Relaxed structures from a DFT study of Mg on Al's site at the I1 stacking fault on (0001) in AlN (P63mc)

They can include metastable forms, forms that only their symmetry keeps from distorting, and reference structures, such as a clean host or a free molecule. Many lattices were held, and may come from another functional. Learned potentials proposed many of the starting structures, and made any amorphous part.

A periodic cell with the fault and a point defect at one site (131 Al, 1 Mg and 132 N atoms, charge -1), relaxed in r2SCAN:
264
Lattice="9.3158 -5.3785 0 0 10.757 0 -1.5526 0.8964 27.4005" pbc="T T T"
N 4.657 -2.69 1.877
N 7.763 -2.69 1.879
N 0 0 1.877
N 3.105 -0.001 1.876
N 6.21 0 1.877
N 1.553 2.688 1.877
N 4.658 2.688 1.877
N 7.763 2.689 1.879
N 0 5.378 1.879
N 3.105 5.378 1.879
N 6.211 5.378 1.879
N 1.553 8.067 1.877
Al 7.764 -4.483 2.467
Al 3.105 -1.793 2.466
Al 6.21 -1.793 2.466
Al 1.553 0.896 2.466
Al 4.657 0.896 2.466
Al 7.763 0.896 2.467
Al 0 3.585 2.467
Al 3.105 3.585 2.466
Al 6.21 3.585 2.467
Al 1.553 6.275 2.467
Al 4.658 6.275 2.467
Al 0 8.964 2.466
N 7.764 -4.482 4.363
N 3.105 -1.793 4.362
N 6.211 -1.793 4.363
N 1.553 0.896 4.362
N 4.658 0.896 4.362
N 7.763 0.896 4.363
N 0 3.585 4.363
N 3.105 3.585 4.363
N 6.21 3.585 4.363
N 1.553 6.275 4.363
N 4.658 6.275 4.363
N 0 8.964 4.362
Al 4.658 -2.689 4.955
Al 7.764 -2.69 4.955
Al 0 0 4.955
Al 3.105 0 4.955
Al 6.21 0 4.955
Al 1.553 2.689 4.955
Al 4.658 2.689 4.955
Al 7.764 2.689 4.955
Al 0 5.378 4.955
Al 3.106 5.378 4.955
Al 6.211 5.378 4.955
Al 1.553 8.068 4.955
N 4.658 -2.689 6.85
N 7.764 -2.69 6.85
N 0.001 0 6.85
N 3.106 0 6.85
N 6.211 0 6.85
N 1.553 2.689 6.85
N 4.658 2.689 6.85
N 7.764 2.689 6.85
N 0.001 5.378 6.85
N 3.106 5.378 6.85
N 6.212 5.379 6.85
N 1.553 8.068 6.85
Al 7.764 -4.482 7.448
Al 3.106 -1.793 7.448
Al 6.211 -1.793 7.447
Al 1.553 0.896 7.447
Al 4.658 0.896 7.448
Al 7.764 0.896 7.446
Al 0.001 3.585 7.448
Al 3.106 3.585 7.448
Al 6.211 3.585 7.446
Al 1.553 6.275 7.446
Al 4.659 6.275 7.447
Al 0.001 8.964 7.448
N 7.765 -4.482 9.34
N 3.107 -1.792 9.341
N 6.212 -1.793 9.338
N 1.554 0.896 9.339
N 4.659 0.896 9.341
N 7.764 0.896 9.338
N 0.002 3.586 9.34
N 3.106 3.586 9.341
N 6.211 3.585 9.338
N 1.554 6.276 9.338
N 4.659 6.275 9.338
N 0.001 8.965 9.34
Al 4.66 -2.689 9.94
Al 7.765 -2.689 9.941
Al 0.003 0.001 9.943
Al 3.105 0.001 9.944
Al 6.212 -0.001 9.94
Al 1.554 2.688 9.943
Al 4.659 2.689 9.941
Al 7.763 2.689 9.94
Al 0.002 5.379 9.94
Al 3.106 5.379 9.94
Al 6.211 5.378 9.94
Al 1.554 8.068 9.941
N 4.662 -2.69 11.829
N 7.765 -2.689 11.831
N 0.003 0.001 11.833
N 3.105 0.001 11.833
N 6.214 -0.002 11.829
N 1.554 2.688 11.833
N 4.659 2.689 11.831
N 7.762 2.689 11.829
N 0.002 5.381 11.829
N 3.106 5.381 11.829
N 6.21 5.377 11.829
N 1.554 8.068 11.831
Al 3.109 -1.793 12.433
Al 6.213 -1.793 12.437
Al 4.661 0.895 12.433
Al 7.764 0.897 12.434
Al 0.002 3.588 12.433
Al 3.106 3.588 12.433
Al 6.21 3.585 12.437
Al 1.554 6.277 12.437
Al 4.659 6.275 12.434
Al 7.763 6.273 12.433
Al -0.001 8.964 12.433
Al 1.554 0.897 12.451
N 3.115 -1.798 14.326
N 6.214 -1.794 14.339
N 4.667 0.892 14.326
N 7.764 0.896 14.334
N 0.001 3.595 14.326
N 3.107 3.595 14.326
N 6.21 3.585 14.339
N 1.554 6.277 14.339
N 4.659 6.275 14.334
N 7.756 6.27 14.326
N -0.007 8.959 14.326
N 1.554 0.897 14.353
Al 1.554 4.48 14.95
Al 4.657 -0.895 14.95
Al 7.766 -0.895 14.953
Al -0.013 1.801 14.96
Al 3.12 1.801 14.96
Al 6.212 1.791 14.953
Al 4.658 4.483 14.953
Al 7.766 4.483 14.95
Al -0.001 7.172 14.953
Al 3.108 7.172 14.953
Al 6.211 7.17 14.953
Al 1.554 9.845 14.961
N 4.657 -0.896 16.845
N 7.75 -0.879 16.845
N 6.233 1.796 16.845
N -0.111 1.857 16.805
N 3.218 1.857 16.805
N 1.553 4.48 16.845
N 4.673 4.499 16.845
N 7.765 4.483 16.845
N -0.007 7.15 16.845
N 3.114 7.15 16.845
N 6.189 7.175 16.845
N 1.553 9.731 16.805
Al 7.757 -4.468 17.429
Al 6.208 -1.791 17.432
Mg 1.553 0.896 17.424
Al 4.665 0.91 17.429
Al 7.764 0.896 17.44
Al -0.015 3.584 17.429
Al 3.122 3.584 17.429
Al 6.214 3.587 17.432
Al 1.553 6.271 17.432
Al 4.659 6.275 17.44
Al 0.01 8.951 17.429
Al 3.097 8.951 17.429
N 6.21 -1.793 19.336
N 4.663 0.897 19.339
N 7.763 0.896 19.341
N -0.003 3.589 19.339
N 3.109 3.589 19.339
N 6.212 3.586 19.336
N 1.553 6.273 19.336
N 4.658 6.274 19.341
N 7.758 6.275 19.339
N -0.001 8.959 19.339
N 3.107 8.959 19.339
N 1.553 0.896 19.473
Al 6.211 -3.586 19.92
Al 1.553 -0.891 19.93
Al 4.654 -0.894 19.916
Al 7.763 -0.897 19.92
Al 0.005 1.79 19.93
Al 3.101 1.79 19.93
Al 6.21 1.793 19.92
Al 1.553 4.477 19.916
Al 4.658 4.481 19.92
Al 7.768 4.484 19.916
Al 0.001 7.171 19.92
Al 3.105 7.171 19.92
N 6.207 -3.585 21.825
N 4.657 -0.896 21.824
N 7.76 -0.895 21.825
N -0.017 1.802 21.843
N 3.122 1.802 21.843
N 6.214 1.794 21.825
N 1.552 4.481 21.824
N 4.661 4.484 21.825
N 7.764 4.482 21.824
N -0.001 7.167 21.825
N 3.106 7.167 21.825
N 1.552 9.841 21.843
Al 6.209 -1.792 22.405
Al 1.552 0.896 22.374
Al 4.661 0.897 22.409
Al 7.763 0.896 22.406
Al -0.003 3.588 22.409
Al 3.108 3.588 22.409
Al 6.212 3.586 22.405
Al 1.552 6.273 22.405
Al 4.658 6.275 22.406
Al 7.759 6.275 22.409
Al -0.001 8.96 22.409
Al 3.106 8.96 22.409
N 3.109 -1.796 24.314
N 6.211 -1.794 24.31
N 1.552 0.896 24.297
N 4.661 0.894 24.314
N 7.763 0.896 24.311
N -0.001 3.59 24.314
N 3.105 3.59 24.314
N 6.209 3.585 24.31
N 1.552 6.275 24.31
N 4.657 6.274 24.311
N 7.759 6.272 24.314
N -0.004 8.961 24.314
Al 6.209 -3.586 24.894
Al 1.552 -0.894 24.883
Al 4.659 -0.898 24.895
Al 7.762 -0.896 24.894
Al 0.002 1.791 24.883
Al 3.103 1.791 24.883
Al 6.211 1.792 24.894
Al 1.552 4.483 24.895
Al 4.658 4.482 24.894
Al 7.761 4.481 24.895
Al -0.001 7.17 24.894
Al 3.105 7.17 24.894
N 6.209 -3.586 26.796
N 1.552 -0.897 26.79
N 4.658 -0.897 26.796
N 7.762 -0.897 26.796
N 0 1.792 26.79
N 3.105 1.792 26.79
N 6.211 1.793 26.796
N 1.552 4.482 26.796
N 4.658 4.482 26.796
N 7.762 4.481 26.796
N 0 7.17 26.796
N 3.105 7.17 26.796
Al 3.104 -1.793 27.378
Al 6.21 -1.793 27.381
Al -1.552 0.896 27.378
Al 1.552 0.896 27.375
Al 4.656 0.896 27.378
Al 7.763 0.896 27.381
Al -0.001 3.584 27.378
Al 3.105 3.584 27.378
Al 6.21 3.585 27.381
Al 1.552 6.274 27.381
Al 4.657 6.274 27.381
Al 0.001 8.964 27.378

A periodic cell with the fault and a point defect at one site (131 Al, 1 Mg and 132 N atoms, charge -1), relaxed in r2SCAN:
264
Lattice="9.3158 -5.3785 0 0 10.757 0 -1.5526 0.8964 27.4005" pbc="T T T"
N 4.66 -2.691 1.892
N 7.763 -2.69 1.891
N 3.121 -0.009 1.908
N 6.213 -0.001 1.892
N 1.552 2.708 1.908
N 4.657 2.689 1.891
N 7.76 2.687 1.892
N -0.001 5.382 1.892
N 3.105 5.382 1.892
N 6.207 5.377 1.892
N 1.552 8.068 1.891
N -0.016 10.748 1.908
Al 1.552 0.896 2.44
Al 6.211 -1.794 2.471
Al 4.661 0.895 2.474
Al 7.763 0.896 2.471
Al -0.001 3.589 2.474
Al 3.106 3.589 2.474
Al 6.209 3.585 2.471
Al 1.552 6.276 2.471
Al 4.658 6.275 2.471
Al 7.759 6.274 2.474
Al -0.003 8.962 2.474
Al 3.107 8.962 2.474
N 7.759 -4.48 4.377
N 6.21 -1.793 4.374
N 1.553 0.896 4.362
N 4.661 0.898 4.377
N 7.763 0.896 4.375
N -0.003 3.587 4.377
N 3.109 3.588 4.377
N 6.211 3.586 4.374
N 1.553 6.274 4.374
N 4.658 6.275 4.375
N 0 8.96 4.377
N 3.105 8.96 4.377
Al 0.002 0.001 4.946
Al 3.103 0.001 4.947
Al 1.553 2.686 4.947
Al 4.658 -2.69 4.957
Al 7.762 -2.689 4.957
Al 6.211 0 4.957
Al 4.659 2.69 4.957
Al 7.763 2.689 4.957
Al 0 5.379 4.957
Al 3.105 5.379 4.957
Al 6.21 5.378 4.957
Al 1.553 8.066 4.957
N 4.659 -2.69 6.859
N 7.763 -2.689 6.859
N 0.001 0 6.853
N 3.105 0 6.853
N 6.212 -0.001 6.859
N 1.553 2.689 6.853
N 4.659 2.689 6.859
N 7.763 2.689 6.859
N 0.001 5.379 6.859
N 3.106 5.379 6.859
N 6.21 5.378 6.859
N 1.553 8.067 6.859
Al 7.765 -4.483 7.441
Al 3.106 -1.792 7.441
Al 6.211 -1.793 7.444
Al 1.553 0.896 7.439
Al 4.657 0.896 7.441
Al 7.764 0.896 7.444
Al 0.001 3.585 7.441
Al 3.105 3.585 7.441
Al 6.211 3.585 7.444
Al 1.553 6.275 7.444
Al 4.658 6.275 7.444
Al 0.001 8.965 7.441
N 7.764 -4.483 9.342
N 3.106 -1.793 9.342
N 6.211 -1.793 9.344
N 1.553 0.896 9.341
N 4.658 0.896 9.342
N 7.764 0.896 9.344
N 0.001 3.585 9.342
N 3.106 3.585 9.342
N 6.211 3.585 9.344
N 1.553 6.275 9.344
N 4.659 6.275 9.344
N 0.001 8.964 9.342
Al 4.658 -2.689 9.933
Al 7.764 -2.69 9.932
Al 0.001 0 9.932
Al 3.106 0 9.932
Al 6.211 0 9.933
Al 1.553 2.689 9.932
Al 4.658 2.689 9.932
Al 7.764 2.689 9.933
Al 0.001 5.378 9.933
Al 3.106 5.378 9.933
Al 6.212 5.378 9.933
Al 1.553 8.068 9.932
N 4.658 -2.689 11.83
N 7.764 -2.689 11.83
N 0 0 11.83
N 3.105 0 11.829
N 6.21 0 11.83
N 1.553 2.689 11.83
N 4.658 2.689 11.83
N 7.764 2.689 11.83
N 0 5.378 11.83
N 3.106 5.378 11.83
N 6.211 5.379 11.83
N 1.553 8.068 11.83
Al 7.764 -4.482 12.423
Al 3.105 -1.792 12.423
Al 6.211 -1.793 12.423
Al 1.553 0.897 12.423
Al 4.658 0.897 12.423
Al 7.763 0.896 12.423
Al 0 3.586 12.423
Al 3.106 3.586 12.423
Al 6.211 3.586 12.423
Al 1.553 6.275 12.423
Al 4.658 6.275 12.423
Al 0.001 8.964 12.423
N 7.764 -4.482 14.33
N 3.105 -1.792 14.329
N 6.211 -1.793 14.33
N 1.553 0.897 14.33
N 4.658 0.897 14.329
N 7.763 0.897 14.329
N 0 3.586 14.33
N 3.105 3.586 14.33
N 6.211 3.586 14.329
N 1.553 6.275 14.329
N 4.658 6.275 14.329
N 0 8.965 14.33
Al 6.211 -3.586 14.939
Al 1.553 -0.896 14.94
Al 4.658 -0.896 14.938
Al 7.764 -0.896 14.94
Al 0 1.793 14.94
Al 3.105 1.793 14.94
Al 6.211 1.793 14.939
Al 1.553 4.482 14.94
Al 4.658 4.483 14.938
Al 7.763 4.483 14.94
Al 0 7.172 14.938
Al 3.106 7.172 14.939
N 6.211 -3.585 16.831
N 1.553 -0.895 16.831
N 4.658 -0.896 16.829
N 7.764 -0.896 16.831
N 0 1.793 16.83
N 3.105 1.793 16.831
N 6.211 1.793 16.83
N 1.552 4.483 16.831
N 4.658 4.483 16.829
N 7.763 4.483 16.831
N 0 7.172 16.829
N 3.105 7.172 16.83
Al 7.764 -4.481 17.434
Al 3.106 -1.792 17.431
Al 6.21 -1.792 17.43
Al 1.552 0.898 17.434
Al 4.658 0.896 17.431
Al 7.764 0.898 17.431
Al 0 3.585 17.434
Al 3.106 3.587 17.43
Al 6.21 3.586 17.431
Al 1.552 6.276 17.431
Al 4.658 6.275 17.431
Al 0 8.964 17.43
N 7.764 -4.481 19.323
N 3.107 -1.793 19.319
N 6.209 -1.791 19.317
N 1.552 0.898 19.323
N 4.659 0.896 19.319
N 7.764 0.899 19.319
N 0 3.585 19.323
N 3.107 3.587 19.317
N 6.209 3.586 19.319
N 1.553 6.277 19.319
N 4.657 6.274 19.319
N 0 8.963 19.317
Al 6.209 -3.584 19.922
Al 4.658 -0.896 19.926
Al 7.761 -0.895 19.922
Al 0 1.794 19.942
Al 3.107 1.795 19.922
Al 6.211 1.793 19.925
Al 1.555 4.484 19.922
Al 4.658 4.483 19.926
Al 7.764 4.481 19.922
Al 0 7.172 19.926
Al 3.106 7.172 19.925
Al 1.552 9.859 19.922
N 6.202 -3.58 21.804
N 4.656 -0.895 21.817
N 7.754 -0.891 21.804
N 0 1.794 21.832
N 3.114 1.799 21.804
N 6.21 1.793 21.813
N 1.561 4.488 21.804
N 4.66 4.484 21.817
N 7.763 4.473 21.804
N 0 7.17 21.817
N 3.105 7.172 21.813
N 1.553 9.851 21.804
Al 6.212 -1.793 22.418
Al 1.566 0.889 22.428
Al 4.658 0.899 22.421
Al 7.761 0.897 22.421
Al 0 3.603 22.428
Al 3.103 3.585 22.418
Al 6.211 3.585 22.421
Al 1.554 6.275 22.421
Al 4.657 6.277 22.421
Al 7.749 6.268 22.428
Al 0 8.967 22.418
Al 3.104 8.964 22.421
N 6.211 -1.793 24.314
N 1.664 0.832 24.273
N 4.68 0.893 24.314
N 7.755 0.918 24.314
N 3.104 3.586 24.314
N 6.196 3.569 24.314
N -0.001 3.716 24.274
N 7.651 6.211 24.274
N 1.56 6.296 24.314
N 4.635 6.272 24.314
N 3.119 8.948 24.314
N 0 8.966 24.314
Al 1.568 -0.894 24.898
Al 4.661 -0.898 24.902
Al 7.771 -0.883 24.898
Mg 0 1.793 24.89
Al 3.111 1.779 24.898
Al 6.21 1.793 24.909
Al 1.543 4.496 24.898
Al 4.654 4.481 24.902
Al 7.747 4.484 24.898
Al -0.001 7.176 24.902
Al 3.105 7.172 24.91
Al 6.203 7.158 24.898
N 4.658 -0.897 26.805
N 7.761 -0.891 26.807
N 3.11 1.792 26.807
N 6.21 1.793 26.811
N 1.554 4.488 26.807
N 4.657 4.482 26.805
N 7.759 4.478 26.807
N 0 7.173 26.805
N 3.105 7.172 26.811
N 6.205 7.171 26.807
N 1.556 9.857 26.807
N 0 1.793 26.937
Al 3.105 -1.792 27.388
Al 6.214 -1.795 27.384
Al -1.548 0.9 27.396
Al 1.547 0.899 27.396
Al 4.657 0.896 27.388
Al -0.001 3.58 27.396
Al 3.101 3.584 27.384
Al 6.21 3.586 27.388
Al -1.552 6.275 27.388
Al 1.551 6.275 27.389
Al 4.658 6.275 27.388
Al -0.001 8.969 27.384

A periodic cell with the fault and a point defect at one site (131 Al, 1 Mg and 132 N atoms, charge -1), relaxed in r2SCAN:
264
Lattice="9.3158 -5.3785 0 0 10.757 0 -1.5526 0.8964 27.4005" pbc="T T T"
N 4.658 -2.689 1.892
N 7.76 -2.685 1.894
N 3.112 0.001 1.894
N 6.211 0 1.897
N 1.557 2.693 1.895
N 4.66 2.69 1.892
N 7.762 2.684 1.894
N 0.001 5.377 1.892
N 3.106 5.379 1.897
N 6.206 5.379 1.894
N 1.555 8.062 1.895
N 0.001 0 2.028
Al 7.769 -4.485 2.485
Al 3.102 -1.791 2.472
Al 6.211 -1.793 2.475
Al 1.549 0.894 2.485
Al 4.658 0.897 2.476
Al 7.765 0.897 2.475
Al 0.001 3.581 2.471
Al 3.106 3.585 2.475
Al 6.215 3.588 2.472
Al 1.553 6.275 2.476
Al 4.659 6.275 2.476
Al 0.001 8.969 2.485
N 7.747 -4.473 4.398
N 3.105 -1.793 4.38
N 6.208 -1.791 4.38
N 1.57 0.906 4.398
N 4.662 0.898 4.38
N 7.763 0.892 4.38
N 0 3.585 4.38
N 3.109 3.588 4.38
N 6.212 3.586 4.38
N 1.554 6.271 4.38
N 4.655 6.276 4.38
N 0 8.945 4.398
Al 0.001 0 4.928
Al 4.657 -2.689 4.96
Al 7.761 -2.687 4.964
Al 3.109 0.001 4.964
Al 6.211 0 4.96
Al 1.556 2.692 4.964
Al 4.66 2.69 4.96
Al 7.763 2.685 4.964
Al 0.001 5.377 4.96
Al 3.106 5.378 4.96
Al 6.207 5.379 4.964
Al 1.554 8.064 4.964
N 4.659 -2.69 6.865
N 7.763 -2.685 6.868
N 0 0 6.852
N 3.109 -0.002 6.868
N 6.211 0 6.865
N 1.553 2.693 6.868
N 4.657 2.689 6.865
N 7.76 2.687 6.868
N 0 5.379 6.865
N 3.106 5.378 6.865
N 6.207 5.376 6.868
N 1.556 8.065 6.868
Al 7.766 -4.483 7.437
Al 3.107 -1.794 7.448
Al 6.21 -1.792 7.448
Al 1.551 0.895 7.437
Al 4.659 0.896 7.448
Al 7.763 0.896 7.448
Al 0 3.587 7.448
Al 3.106 3.586 7.448
Al 6.209 3.585 7.448
Al 1.553 6.274 7.448
Al 4.658 6.275 7.448
Al 0 8.966 7.437
N 7.764 -4.482 9.344
N 1.552 0.896 9.344
N 0 8.964 9.344
N 3.106 -1.793 9.35
N 6.21 -1.793 9.35
N 4.659 0.897 9.35
N 7.763 0.895 9.35
N 0 3.586 9.35
N 3.106 3.586 9.35
N 6.21 3.585 9.35
N 1.553 6.274 9.35
N 4.657 6.275 9.35
Al 4.658 -2.689 9.936
Al 7.763 -2.691 9.932
Al 0 0 9.93
Al 3.104 0.001 9.932
Al 6.211 0 9.936
Al 1.553 2.688 9.932
Al 4.658 2.689 9.936
Al 7.764 2.69 9.932
Al 0 5.378 9.936
Al 3.105 5.378 9.936
Al 6.212 5.379 9.932
Al 1.552 8.068 9.932
N 4.658 -2.689 11.835
N 7.763 -2.69 11.833
N 0 0 11.831
N 3.105 0 11.833
N 6.211 0 11.835
N 1.553 2.689 11.833
N 4.658 2.689 11.835
N 7.764 2.689 11.833
N 0 5.378 11.835
N 3.105 5.378 11.835
N 6.211 5.379 11.833
N 1.552 8.068 11.833
Al 7.764 -4.482 12.421
Al 3.105 -1.793 12.422
Al 6.211 -1.793 12.422
Al 1.552 0.896 12.421
Al 4.657 0.896 12.422
Al 7.763 0.897 12.422
Al 0 3.585 12.422
Al 3.105 3.585 12.422
Al 6.211 3.586 12.421
Al 1.553 6.275 12.422
Al 4.658 6.275 12.422
Al 0 8.965 12.421
N 7.764 -4.482 14.331
N 3.105 -1.793 14.331
N 6.211 -1.793 14.332
N 1.553 0.896 14.331
N 4.658 0.896 14.332
N 7.763 0.897 14.332
N 0 3.586 14.331
N 3.105 3.586 14.332
N 6.211 3.586 14.331
N 1.553 6.275 14.332
N 4.658 6.275 14.332
N 0 8.965 14.331
Al 6.211 -3.586 14.937
Al 1.553 -0.896 14.937
Al 4.658 -0.897 14.937
Al 7.764 -0.896 14.937
Al 0 1.793 14.937
Al 3.105 1.793 14.937
Al 6.21 1.793 14.937
Al 1.553 4.482 14.937
Al 4.658 4.482 14.937
Al 7.763 4.482 14.937
Al 0 7.172 14.937
Al 3.106 7.171 14.937
N 6.211 -3.586 16.831
N 1.553 -0.896 16.831
N 4.659 -0.896 16.83
N 7.764 -0.896 16.831
N 0 1.793 16.83
N 3.105 1.793 16.83
N 6.211 1.793 16.83
N 1.553 4.482 16.83
N 4.659 4.482 16.831
N 7.764 4.482 16.83
N 0.001 7.172 16.83
N 3.106 7.171 16.83
Al 7.764 -4.482 17.428
Al 3.106 -1.793 17.426
Al 6.211 -1.793 17.428
Al 1.553 0.897 17.428
Al 4.658 0.897 17.427
Al 7.764 0.897 17.426
Al 0.001 3.586 17.428
Al 3.106 3.586 17.426
Al 6.211 3.586 17.428
Al 1.553 6.275 17.427
Al 4.659 6.275 17.428
Al 0 8.965 17.428
N 7.764 -4.482 19.318
N 3.106 -1.793 19.316
N 6.211 -1.793 19.319
N 1.553 0.897 19.319
N 4.659 0.897 19.317
N 7.764 0.897 19.316
N 0.001 3.585 19.319
N 3.106 3.586 19.316
N 6.212 3.586 19.319
N 1.553 6.275 19.317
N 4.659 6.276 19.319
N 0 8.965 19.319
Al 6.213 -3.586 19.922
Al 1.554 -0.897 19.918
Al 4.658 -0.896 19.918
Al 7.764 -0.895 19.918
Al 0 1.792 19.922
Al 3.107 1.794 19.918
Al 6.212 1.792 19.918
Al 1.554 4.482 19.918
Al 4.658 4.482 19.918
Al 7.764 4.484 19.922
Al 0.001 7.171 19.918
Al 3.106 7.172 19.918
N 6.213 -3.586 21.811
N 1.555 -0.897 21.805
N 4.657 -0.896 21.807
N 7.764 -0.894 21.805
N -0.001 1.792 21.811
N 3.107 1.794 21.807
N 6.212 1.792 21.807
N 1.555 4.483 21.807
N 4.657 4.481 21.805
N 7.764 4.484 21.811
N 0 7.17 21.807
N 3.105 7.173 21.807
Al 7.764 -4.482 22.43
Al 3.106 -1.793 22.415
Al 6.212 -1.79 22.41
Al 1.555 0.895 22.41
Al 4.659 0.897 22.413
Al 7.764 0.897 22.415
Al 0 3.588 22.41
Al 3.106 3.586 22.415
Al 6.209 3.585 22.41
Al 1.553 6.275 22.413
Al 4.657 6.274 22.41
Al 0.003 8.964 22.41
N 7.764 -4.482 24.321
N 3.108 -1.793 24.306
N 6.211 -1.783 24.292
N 1.562 0.892 24.292
N 4.659 0.897 24.301
N 7.764 0.899 24.306
N 0.001 3.596 24.292
N 3.104 3.585 24.306
N 6.203 3.581 24.292
N 1.554 6.275 24.301
N 4.65 6.271 24.292
N 0.009 8.96 24.292
Al 6.198 -3.577 24.917
Al 1.552 -0.895 24.906
Al 4.66 -0.895 24.909
Al 7.764 -0.898 24.906
Al 0.015 1.801 24.917
Al 3.106 1.792 24.909
Al 6.21 1.794 24.909
Al 1.552 4.483 24.909
Al 4.661 4.484 24.906
Al 7.764 4.467 24.917
Al 0.003 7.172 24.909
Al 3.106 7.17 24.909
N 6.1 -3.521 26.762
N 1.552 -0.896 26.801
N 4.645 -0.879 26.802
N 7.764 -0.897 26.801
N 3.128 1.797 26.802
N 6.204 1.772 26.801
N 0.113 1.858 26.762
N 7.764 4.353 26.762
N 1.567 4.499 26.802
N 4.66 4.483 26.801
N 0.009 7.151 26.802
N 3.084 7.175 26.802
Al 3.103 -1.791 27.388
Al 6.196 -1.794 27.386
Mg -1.552 0.897 27.38
Al 1.56 0.911 27.386
Al 4.659 0.897 27.396
Al 0.016 3.585 27.386
Al 3.109 3.588 27.388
Al 6.22 3.573 27.386
Al -1.552 6.272 27.388
Al 1.554 6.275 27.396
Al 4.652 6.289 27.386
Al -0.008 8.952 27.386
